Relaxed surfaces of Cu4Ni2Sn5 (C2/c)

Miller indices refer to the conventional cell with roughly a = 10.8 Å, b = 7.2 Å, c = 9.7 Å, beta = 98.8°. A slab's termination, or an adsorbate's site, needn't be the most stable one. Unless it was free, the lattice is the bulk crystal's, which may come from another functional.

A (100) slab with H added as an adsorbate (16 Cu, 1 H, 8 Ni and 20 Sn atoms), relaxed in RPBE with the first 22 atoms held:
45
Lattice="7.3443 0 0 0 9.9417 0 0 0 24.273" pbc="T T F"
Sn 4.71 3.06 5.886
Sn 2.635 8.031 5.886
Cu 3.782 0.471 6.09
Cu 3.562 5.441 6.09
Sn 1.093 4.58 6.858
Sn 6.251 9.551 6.858
Cu 7.115 2.286 7.077
Cu 0.229 7.257 7.077
Sn 2.257 1.65 7.991
Sn 5.088 6.62 7.991
Ni 4.877 1.542 8.129
Ni 2.468 6.513 8.129
Ni 3.59 4.04 8.192
Ni 3.755 9.01 8.192
Cu 7.204 0.906 9.249
Cu 0.14 5.877 9.249
Sn 6.011 3.611 9.255
Sn 1.334 8.582 9.255
Cu 3.619 2.568 10.287
Cu 3.725 7.539 10.287
Sn 4.822 0.098 10.382
Sn 2.522 5.069 10.382
Sn 1.149 2.034 11.416
Sn 6.21 7.015 11.427
Cu 0.056 4.518 11.524
Cu 7.299 9.504 11.481
Cu 3.537 1.22 12.523
Sn 4.994 3.502 12.531
Cu 3.808 6.185 12.532
Sn 2.347 8.453 12.513
Ni 1.228 0.561 13.623
Ni 6.142 5.566 13.647
Ni 7.245 8.094 13.643
Ni 0.055 2.986 13.663
Sn 5.949 0.516 13.765
Sn 1.403 5.422 13.812
Cu 3.893 4.802 14.707
Cu 3.459 9.81 14.71
Sn 2.555 2.496 14.945
Sn 4.788 7.498 14.91
Cu 7.236 6.639 15.703
Cu 0.082 1.609 15.784
Sn 6.311 4.045 15.903
Sn 1.175 8.972 15.963
H 0.066 0.462 16.931

A (100) slab with H added as an adsorbate (16 Cu, 1 H, 8 Ni and 20 Sn atoms), relaxed in RPBE with the first 22 atoms held:
45
Lattice="7.3443 0 0 0 9.9417 0 0 0 24.273" pbc="T T F"
Sn 4.71 3.06 5.886
Sn 2.635 8.031 5.886
Cu 3.782 0.471 6.09
Cu 3.562 5.441 6.09
Sn 1.093 4.58 6.858
Sn 6.251 9.551 6.858
Cu 7.115 2.286 7.077
Cu 0.229 7.257 7.077
Sn 2.257 1.65 7.991
Sn 5.088 6.62 7.991
Ni 4.877 1.542 8.129
Ni 2.468 6.513 8.129
Ni 3.59 4.04 8.192
Ni 3.755 9.01 8.192
Cu 7.204 0.906 9.249
Cu 0.14 5.877 9.249
Sn 6.011 3.611 9.255
Sn 1.334 8.582 9.255
Cu 3.619 2.568 10.287
Cu 3.725 7.539 10.287
Sn 4.822 0.098 10.382
Sn 2.522 5.069 10.382
Sn 1.158 2.018 11.405
Sn 6.203 7.007 11.427
Cu 0.061 4.516 11.478
Cu 7.28 9.497 11.5
Sn 5.009 3.451 12.528
Cu 3.82 6.172 12.521
Sn 2.37 8.473 12.538
Cu 3.519 1.179 12.573
Ni 1.151 0.581 13.624
Ni 0.091 3.05 13.585
Ni 6.172 5.51 13.609
Ni 7.336 8.021 13.624
Sn 5.895 0.461 13.798
Sn 1.428 5.434 13.794
Cu 3.912 4.776 14.686
Cu 3.384 9.742 14.785
Sn 4.847 7.423 14.887
Sn 2.53 2.502 14.956
Cu 0.063 1.672 15.707
Cu 7.297 6.608 15.708
Sn 6.314 4.053 15.9
Sn 0.844 9.106 16.079
H 2.823 9.075 16.185

A (100) slab with S added as an adsorbate (16 Cu, 8 Ni, 1 S and 20 Sn atoms), relaxed in RPBE with the first 22 atoms held:
45
Lattice="7.3443 0 0 0 9.9417 0 0 0 24.273" pbc="T T F"
Sn 4.71 3.06 5.886
Sn 2.635 8.031 5.886
Cu 3.782 0.471 6.09
Cu 3.562 5.441 6.09
Sn 1.093 4.58 6.858
Sn 6.251 9.551 6.858
Cu 7.115 2.286 7.077
Cu 0.229 7.257 7.077
Sn 2.257 1.65 7.991
Sn 5.088 6.62 7.991
Ni 4.877 1.542 8.129
Ni 2.468 6.513 8.129
Ni 3.59 4.04 8.192
Ni 3.755 9.01 8.192
Cu 7.204 0.906 9.249
Cu 0.14 5.877 9.249
Sn 6.011 3.611 9.255
Sn 1.334 8.582 9.255
Cu 3.619 2.568 10.287
Cu 3.725 7.539 10.287
Sn 4.822 0.098 10.382
Sn 2.522 5.069 10.382
Sn 1.154 2.03 11.43
Sn 6.215 7.023 11.408
Cu 0.042 4.499 11.509
Cu 7.297 9.519 11.508
Cu 3.547 1.213 12.516
Sn 5 3.498 12.532
Cu 3.811 6.203 12.522
Sn 2.352 8.468 12.493
Ni 6.151 5.577 13.616
Ni 7.24 8.092 13.636
Ni 1.239 0.56 13.68
Ni 0.062 2.984 13.685
Sn 1.416 5.393 13.749
Sn 5.977 0.557 13.823
Cu 3.881 4.815 14.687
Cu 3.502 9.801 14.685
Sn 4.795 7.484 14.886
Sn 2.573 2.492 14.953
Cu 7.291 6.614 15.658
Cu 0.07 1.735 15.89
Sn 6.269 4.102 15.897
Sn 1.261 8.885 15.966
S 0.249 0.436 17.632

A (100) slab with S added as an adsorbate (16 Cu, 8 Ni, 1 S and 20 Sn atoms), relaxed in RPBE with the first 22 atoms held:
45
Lattice="7.3443 0 0 0 9.9417 0 0 0 24.273" pbc="T T F"
Sn 4.71 3.06 5.886
Sn 2.635 8.031 5.886
Cu 3.782 0.471 6.09
Cu 3.562 5.441 6.09
Sn 1.093 4.58 6.858
Sn 6.251 9.551 6.858
Cu 7.115 2.286 7.077
Cu 0.229 7.257 7.077
Sn 2.257 1.65 7.991
Sn 5.088 6.62 7.991
Ni 4.877 1.542 8.129
Ni 2.468 6.513 8.129
Ni 3.59 4.04 8.192
Ni 3.755 9.01 8.192
Cu 7.204 0.906 9.249
Cu 0.14 5.877 9.249
Sn 6.011 3.611 9.255
Sn 1.334 8.582 9.255
Cu 3.619 2.568 10.287
Cu 3.725 7.539 10.287
Sn 4.822 0.098 10.382
Sn 2.522 5.069 10.382
Sn 1.146 2.026 11.41
Sn 6.221 7 11.39
Cu 0.054 4.522 11.482
Cu 7.287 9.495 11.505
Sn 4.987 3.503 12.481
Cu 3.771 6.223 12.518
Sn 2.377 8.541 12.533
Cu 3.521 1.23 12.57
Ni 0.06 3.054 13.592
Ni 7.335 8.041 13.635
Ni 1.185 0.599 13.671
Sn 5.939 0.592 13.742
Ni 6.136 5.495 13.65
Sn 1.394 5.47 13.75
Sn 4.847 7.575 14.645
Cu 3.904 4.809 14.656
Cu 3.48 0.1 14.831
Sn 2.477 2.627 14.964
Cu 0.119 1.654 15.746
Cu 7.208 6.581 15.692
Sn 6.27 4.016 15.927
Sn 0.937 9.006 16.033
S 3.505 8.591 16.591

A (100) slab (16 Cu, 8 Ni and 20 Sn atoms), relaxed in RPBE with the first 22 atoms held:
44
Lattice="7.3443 0 0 0 9.9417 0 0 0 24.273" pbc="T T F"
Sn 4.71 3.06 5.886
Sn 2.635 8.031 5.886
Cu 3.782 0.471 6.09
Cu 3.562 5.441 6.09
Sn 1.093 4.58 6.858
Sn 6.251 9.551 6.858
Cu 7.115 2.286 7.077
Cu 0.229 7.257 7.077
Sn 2.257 1.65 7.991
Sn 5.088 6.62 7.991
Ni 4.877 1.542 8.129
Ni 2.468 6.513 8.129
Ni 3.59 4.04 8.192
Ni 3.755 9.01 8.192
Cu 7.204 0.906 9.249
Cu 0.14 5.877 9.249
Sn 6.011 3.611 9.255
Sn 1.334 8.582 9.255
Cu 3.619 2.568 10.287
Cu 3.725 7.539 10.287
Sn 4.822 0.098 10.382
Sn 2.522 5.069 10.382
Sn 1.151 2.025 11.414
Sn 6.192 6.997 11.416
Cu 0.061 4.528 11.497
Cu 7.279 9.502 11.499
Cu 3.533 1.217 12.536
Sn 5.012 3.476 12.532
Cu 3.813 6.185 12.537
Sn 2.339 8.453 12.528
Ni 0.089 3.046 13.607
Ni 7.262 8.025 13.603
Ni 1.2 0.576 13.651
Ni 6.147 5.543 13.656
Sn 5.926 0.47 13.826
Sn 1.421 5.432 13.812
Cu 3.91 4.788 14.708
Cu 3.431 9.767 14.72
Sn 4.763 7.464 14.946
Sn 2.589 2.489 14.957
Cu 0.106 1.645 15.711
Cu 7.241 6.613 15.701
Sn 6.322 4.035 15.921
Sn 1.01 9.008 15.922
